Computed properties of Ba4NaCuO6 (C2/m)

Ba4NaCuO6 was built from Ba2AgO3 (Immm; itself a constructed crystal) by replacing Ag by Na, then replacing 50% of the Na by Cu in an ordered pattern.

Method
The geometry is from r2SCAN (500 eV cutoff) under symmetry constraints. Values from the hybrid HSE06 and PBEsol follow a separate relaxation.

Computing times, on virtual CPUs of a shared AMD EPYC server
Method | k-points | One run
r2SCAN | 6×6×6 | 2.8 min on 1 CPU
PBEsol | 6×6×6 | 1.8 min on 1 CPU
r2SCAN (second run) | 6×6×6 | 71 s on 1 CPU
HSE06 | 6×6×6 | 74 s on 8 CPUs
PBEsol+DMFT (w2dynamics) | 6×6×6 | not given
One run is the wall time to compute the 12-atom cell from scratch, at fixed geometry with those k-points, plus any analysis of its bands, orbitals and charges, which differs between methods. DMFT's k-points and times are for primitive cells, which can have fewer atoms, and one run covers its bands and all the iterations of its loop.

Properties
Band gap (eV): r2SCAN gives 1.29, HSE06 gives 2.52, PBEsol gives 1.02
Formation energy (eV/atom): r2SCAN gives −2.263, HSE06 gives −2.048, PBEsol gives −2.118
Volume per atom (Å³): r2SCAN gives 17.65, HSE06 gives 17.62, PBEsol gives 17.19
Bulk modulus (GPa): HSE06 gives 73, PBEsol gives 77
Shear modulus (GPa): HSE06 gives 35, PBEsol gives 36
Debye temperature from elasticity (K): HSE06 gives 314, PBEsol gives 317

In r2SCAN the valence edge is mainly O p; the conduction edge is mainly O p and Cu d. Dynamical mean-field theory (PBEsol+DMFT in w2dynamics; U = 9.4 eV and J = 0.98 eV on Cu d; a static U of 8 eV on O p) describes the paramagnet at 600 K. Such results depend on U and J, and a gap is typically 0.6 eV off. The paramagnet is an insulator, whose states are 1% Cu d just below the gap and 29% just above. It has a gap of about 1.5 eV and no large unscreened d moment.

Stability
At 0 K, r2SCAN finds no imaginary vibration at the zone centre.

Structure
The crystal is monoclinic (C2/m). Its primitive cell in POSCAR format:
Ba4NaCuO6
1.0
3.7347 4.157 0
-3.736 4.1587 0
-1.8673 -2.0785 6.82
O Cu Na Ba
6 1 1 4
Direct
0.2376 0.2028 0
0.7624 0.7972 0
0.6677 0.5 0.3354
0.1383 0 0.2766
0.8617 0 0.7234
0.3323 0.5 0.6646
0 0 0
0.5 0.5 0
0.8539 0.5 0.7078
0.3511 0 0.7022
0.6489 0 0.2978
0.1461 0.5 0.2922

Ba has 7 O at 2.54 to 2.90 Å; Na has 4 O at 2.29 to 2.33 Å; Cu has 4 O at 1.84 to 1.89 Å.